Relaxed structures: P-3m1 MgCl2(0001) on P63/m LaBr3(10-11)

12 cells of MgCl2(0001) on 2 of LaBr3(10-11), with [5-4-10] along [11-2-3]; the film is strained by +1.5% and −4.5% in the plane and +2.0% along its normal. The learned potential PET-MAD placed the film on the substrate, for up to three pairs of terminations. DFT then relaxed up to 6 Å on each side of the interface, with the rest of the substrate held and the rest of the film rigid, and the same atoms of each slab alone.

The interface (60 Br, 96 Cl, 20 La and 48 Mg atoms), relaxed in r2SCAN+rVV10:
224
Lattice="-3.9865 8.2501 0 -11.9596 -8.2501 0 0 0 56" pbc="T T F"
Br -9.812 -3.794 7.01
Br -5.825 4.457 7.01
Br -11.464 -7.519 7.124
Br -7.477 0.732 7.124
Br -13.119 -2.573 7.689
Br -5.146 -2.573 7.689
La -7.95 -2.03 8.529
La -3.964 6.221 8.529
La -11.934 -5.146 8.976
La -7.948 3.104 8.976
Br -11.088 3.247 9.227
Br -3.115 3.247 9.227
Br -9.268 0.307 10.024
Br -1.295 0.307 10.024
Br -10.115 -3.136 10.476
Br -6.128 5.114 10.476
Br -9.892 -6.72 10.703
Br -5.905 1.53 10.703
Br -14.634 -1.962 11.247
Br -6.661 -1.962 11.247
Br -12.802 -4.921 11.971
Br -8.816 3.329 11.971
La -7.972 -4.633 12.175
La -3.985 3.618 12.175
La -11.96 -7.778 12.796
La -7.973 0.472 12.796
Br -11.113 0.77 12.991
Br -3.139 0.77 12.991
Br -9.234 -2.192 13.751
Br -5.248 6.058 13.751
Br -10.081 -5.652 14.186
Br -6.095 2.598 14.186
Br -13.838 -0.964 14.554
Br -5.865 -0.964 14.554
Br -6.712 -4.424 14.989
Br -2.725 3.826 14.989
Br -8.82 0.864 15.75
Br -0.847 0.864 15.75
La -11.96 1.163 15.945
La -3.987 1.163 15.945
La -7.973 -1.999 16.575
La -3.986 6.251 16.575
Br -11.113 -1.701 16.77
Br -3.139 -1.701 16.77
Br -9.234 -4.663 17.53
Br -5.248 3.587 17.53
Br -14.068 0.127 17.965
Br -6.095 0.127 17.965
Br -13.838 -3.435 18.333
Br -5.865 -3.435 18.333
Br -10.698 1.355 18.768
Br -2.725 1.355 18.768
Br -8.82 -1.607 19.529
Br -4.833 6.643 19.529
La -11.96 -1.309 19.724
La -3.986 -1.309 19.724
La -7.972 -4.444 20.355
La -3.986 3.803 20.35
Br -11.115 -4.163 20.544
Br -7.13 4.075 20.524
Br -13.28 1.131 21.288
Br -5.303 1.127 21.286
Br -14.043 -2.355 21.801
Br -6.059 -2.364 21.806
Br -9.816 2.293 22.011
Br -1.832 2.305 22.018
Br -10.654 -1.113 22.497
Br -2.662 -1.109 22.467
Br -8.84 -4.055 23.3
Br -4.862 4.188 23.282
La -11.992 -3.904 23.529
La -7.982 4.308 23.507
La -11.986 1.236 23.997
La -3.989 1.218 23.985
Br -10.805 -6.48 24.817
Br -6.777 1.729 24.817
Br -4.535 -1.57 25.289
Br -12.601 -1.505 25.306
Br -10.079 3.036 25.413
Br -2.176 3.099 25.41
Cl -10.706 -4.518 28.503
Cl -14.018 -3.138 28.528
Cl -7.708 -2.45 28.492
Cl -11.018 -1.068 28.532
Cl -14.358 0.295 28.525
Cl -8.058 0.985 28.507
Cl -11.401 2.338 28.542
Cl -5.037 3.043 28.508
Cl -8.369 4.431 28.496
Cl -5.383 6.489 28.51
Cl -4.717 -0.359 28.55
Cl -1.732 1.653 28.567
Mg -9.486 -6.127 29.929
Mg -12.791 -4.744 29.916
Mg -6.481 -4.054 29.882
Mg -9.794 -2.687 29.9
Mg -3.487 -1.995 29.904
Mg -13.121 -1.309 29.913
Mg -6.821 -0.616 29.901
Mg -0.499 0.057 29.934
Mg -10.136 0.752 29.933
Mg -7.146 2.816 29.883
Mg -4.148 4.88 29.901
Mg -3.824 1.446 29.959
Cl -11.56 -6.349 31.318
Cl -8.569 -4.285 31.294
Cl -11.883 -2.917 31.302
Cl -5.585 -2.23 31.285
Cl -8.894 -0.858 31.304
Cl -2.592 -0.182 31.327
Cl -12.231 0.516 31.321
Cl -5.932 1.22 31.307
Cl -9.238 2.597 31.288
Cl -2.925 3.282 31.319
Cl -6.243 4.641 31.283
Cl -3.255 6.705 31.311
Cl -10.59 -4.529 34.413
Cl -13.912 -3.154 34.413
Cl -7.6 -2.467 34.413
Cl -10.922 -1.092 34.413
Cl -4.61 -0.404 34.413
Cl -14.244 0.283 34.413
Cl -7.932 0.971 34.413
Cl -1.62 1.658 34.413
Cl -11.254 2.346 34.413
Cl -4.942 3.033 34.413
Cl -8.264 4.408 34.413
Cl -5.275 6.471 34.413
Mg -9.361 -6.135 35.805
Mg -12.683 -4.76 35.805
Mg -6.371 -4.073 35.805
Mg -9.693 -2.698 35.805
Mg -3.381 -2.01 35.805
Mg -13.015 -1.323 35.805
Mg -6.703 -0.635 35.805
Mg -0.391 0.052 35.805
Mg -10.025 0.74 35.805
Mg -3.713 1.427 35.805
Mg -7.035 2.802 35.805
Mg -4.046 4.865 35.805
Cl -11.455 -6.367 37.197
Cl -8.465 -4.304 37.197
Cl -11.787 -2.929 37.197
Cl -5.475 -2.242 37.197
Cl -15.109 -1.554 37.197
Cl -8.797 -0.867 37.197
Cl -2.485 -0.179 37.197
Cl -12.119 0.508 37.197
Cl -5.807 1.196 37.197
Cl -9.13 2.571 37.197
Cl -2.817 3.258 37.197
Cl -6.14 4.633 37.197
Cl -10.59 -4.529 40.374
Cl -13.912 -3.154 40.374
Cl -7.6 -2.467 40.374
Cl -10.922 -1.092 40.374
Cl -4.61 -0.404 40.374
Cl -14.244 0.283 40.374
Cl -7.932 0.971 40.374
Cl -1.62 1.658 40.374
Cl -11.254 2.346 40.374
Cl -4.942 3.033 40.374
Cl -8.264 4.408 40.374
Cl -5.275 6.471 40.374
Mg -9.361 -6.135 41.766
Mg -12.683 -4.76 41.766
Mg -6.371 -4.073 41.766
Mg -9.693 -2.698 41.766
Mg -3.381 -2.01 41.766
Mg -13.015 -1.323 41.766
Mg -6.703 -0.635 41.766
Mg -0.391 0.052 41.766
Mg -10.025 0.74 41.766
Mg -3.713 1.427 41.766
Mg -7.035 2.802 41.766
Mg -4.046 4.865 41.766
Cl -11.455 -6.367 43.157
Cl -8.465 -4.304 43.157
Cl -11.787 -2.929 43.157
Cl -5.475 -2.242 43.157
Cl -15.109 -1.554 43.157
Cl -8.797 -0.867 43.157
Cl -2.485 -0.179 43.157
Cl -12.119 0.508 43.157
Cl -5.807 1.196 43.157
Cl -9.13 2.571 43.157
Cl -2.817 3.258 43.157
Cl -6.14 4.633 43.157
Cl -10.503 -4.535 46.241
Cl -13.825 -3.16 46.241
Cl -7.513 -2.472 46.241
Cl -10.835 -1.098 46.241
Cl -4.523 -0.41 46.241
Cl -14.157 0.277 46.241
Cl -7.845 0.965 46.241
Cl -1.533 1.653 46.241
Cl -11.167 2.34 46.241
Cl -4.855 3.028 46.241
Cl -8.178 4.403 46.241
Cl -5.188 6.465 46.241
Mg -9.272 -6.14 47.627
Mg -12.594 -4.765 47.627
Mg -6.282 -4.078 47.627
Mg -9.604 -2.703 47.627
Mg -3.292 -2.015 47.627
Mg -12.926 -1.328 47.627
Mg -6.614 -0.64 47.627
Mg -0.302 0.047 47.627
Mg -9.937 0.735 47.627
Mg -3.624 1.422 47.627
Mg -6.947 2.798 47.627
Mg -3.957 4.86 47.627
Cl -11.362 -6.373 49.022
Cl -8.372 -4.311 49.022
Cl -11.694 -2.936 49.022
Cl -5.382 -2.248 49.022
Cl -15.016 -1.561 49.022
Cl -8.704 -0.874 49.022
Cl -2.392 -0.186 49.022
Cl -12.026 0.501 49.022
Cl -5.714 1.189 49.022
Cl -9.036 2.564 49.022
Cl -2.724 3.252 49.022
Cl -6.046 4.627 49.022

The strained slab of P-3m1 MgCl2(0001) alone (96 Cl and 48 Mg atoms), relaxed in r2SCAN+rVV10:
144
Lattice="-3.9865 8.2501 0 -11.9596 -8.2501 0 0 0 33.6" pbc="T T F"
Cl -10.693 -4.513 6.56
Cl -14.015 -3.138 6.56
Cl -7.703 -2.45 6.56
Cl -11.025 -1.075 6.56
Cl -4.713 -0.388 6.56
Cl -14.348 0.3 6.56
Cl -8.036 0.987 6.56
Cl -1.724 1.675 6.56
Cl -11.358 2.362 6.56
Cl -5.046 3.05 6.56
Cl -8.368 4.425 6.56
Cl -5.378 6.487 6.56
Mg -9.464 -6.118 7.956
Mg -12.786 -4.743 7.956
Mg -6.474 -4.055 7.956
Mg -9.796 -2.68 7.956
Mg -3.484 -1.993 7.956
Mg -13.119 -1.305 7.956
Mg -6.807 -0.618 7.956
Mg -0.495 0.07 7.956
Mg -10.129 0.757 7.956
Mg -3.817 1.445 7.956
Mg -7.139 2.82 7.956
Mg -4.149 4.882 7.956
Cl -11.553 -6.35 9.342
Cl -8.563 -4.287 9.342
Cl -11.885 -2.912 9.342
Cl -5.573 -2.225 9.342
Cl -8.895 -0.85 9.342
Cl -2.583 -0.162 9.342
Cl -12.217 0.525 9.342
Cl -5.906 1.213 9.342
Cl -9.228 2.588 9.342
Cl -2.916 3.275 9.342
Cl -6.238 4.65 9.342
Cl -3.248 6.713 9.342
Cl -10.592 -4.529 12.431
Cl -13.914 -3.153 12.431
Cl -7.602 -2.466 12.431
Cl -10.924 -1.091 12.431
Cl -4.612 -0.404 12.431
Cl -14.246 0.284 12.431
Cl -7.934 0.972 12.431
Cl -1.622 1.659 12.431
Cl -11.256 2.347 12.431
Cl -4.944 3.034 12.431
Cl -8.267 4.409 12.431
Cl -5.277 6.472 12.431
Mg -9.363 -6.134 13.823
Mg -12.685 -4.759 13.823
Mg -6.373 -4.072 13.823
Mg -9.695 -2.697 13.823
Mg -3.383 -2.009 13.823
Mg -13.017 -1.322 13.823
Mg -6.705 -0.634 13.823
Mg -0.393 0.053 13.823
Mg -10.027 0.741 13.823
Mg -3.715 1.428 13.823
Mg -7.037 2.803 13.823
Mg -4.048 4.866 13.823
Cl -11.457 -6.366 15.214
Cl -8.467 -4.304 15.214
Cl -11.789 -2.929 15.214
Cl -5.477 -2.241 15.214
Cl -15.111 -1.554 15.214
Cl -8.799 -0.866 15.214
Cl -2.487 -0.178 15.214
Cl -12.121 0.509 15.214
Cl -5.809 1.197 15.214
Cl -9.132 2.571 15.214
Cl -2.82 3.259 15.214
Cl -6.142 4.634 15.214
Cl -10.592 -4.529 18.392
Cl -13.914 -3.153 18.392
Cl -7.602 -2.466 18.392
Cl -10.924 -1.091 18.392
Cl -4.612 -0.404 18.392
Cl -14.246 0.284 18.392
Cl -7.934 0.972 18.392
Cl -1.622 1.659 18.392
Cl -11.256 2.347 18.392
Cl -4.944 3.034 18.392
Cl -8.267 4.409 18.392
Cl -5.277 6.472 18.392
Mg -9.363 -6.134 19.784
Mg -12.685 -4.759 19.784
Mg -6.373 -4.072 19.784
Mg -9.695 -2.697 19.784
Mg -3.383 -2.009 19.784
Mg -13.017 -1.322 19.784
Mg -6.705 -0.634 19.784
Mg -0.393 0.053 19.784
Mg -10.027 0.741 19.784
Mg -3.715 1.428 19.784
Mg -7.037 2.803 19.784
Mg -4.048 4.866 19.784
Cl -11.457 -6.366 21.175
Cl -8.467 -4.304 21.175
Cl -11.789 -2.929 21.175
Cl -5.477 -2.241 21.175
Cl -15.111 -1.554 21.175
Cl -8.799 -0.866 21.175
Cl -2.487 -0.178 21.175
Cl -12.121 0.509 21.175
Cl -5.809 1.197 21.175
Cl -9.132 2.571 21.175
Cl -2.82 3.259 21.175
Cl -6.142 4.634 21.175
Cl -10.505 -4.534 24.259
Cl -13.827 -3.159 24.259
Cl -7.515 -2.472 24.259
Cl -10.837 -1.097 24.259
Cl -4.525 -0.409 24.259
Cl -14.159 0.278 24.259
Cl -7.847 0.966 24.259
Cl -1.535 1.653 24.259
Cl -11.169 2.341 24.259
Cl -4.857 3.028 24.259
Cl -8.18 4.404 24.259
Cl -5.19 6.466 24.259
Mg -9.274 -6.139 25.645
Mg -12.596 -4.764 25.645
Mg -6.284 -4.077 25.645
Mg -9.606 -2.702 25.645
Mg -3.294 -2.014 25.645
Mg -12.928 -1.327 25.645
Mg -6.616 -0.639 25.645
Mg -0.304 0.048 25.645
Mg -9.938 0.736 25.645
Mg -3.626 1.423 25.645
Mg -6.949 2.798 25.645
Mg -3.959 4.861 25.645
Cl -11.364 -6.373 27.04
Cl -8.374 -4.31 27.04
Cl -11.696 -2.935 27.04
Cl -5.384 -2.248 27.04
Cl -15.018 -1.56 27.04
Cl -8.706 -0.873 27.04
Cl -2.394 -0.185 27.04
Cl -12.028 0.502 27.04
Cl -5.716 1.19 27.04
Cl -9.038 2.565 27.04
Cl -2.726 3.252 27.04
Cl -6.048 4.628 27.04
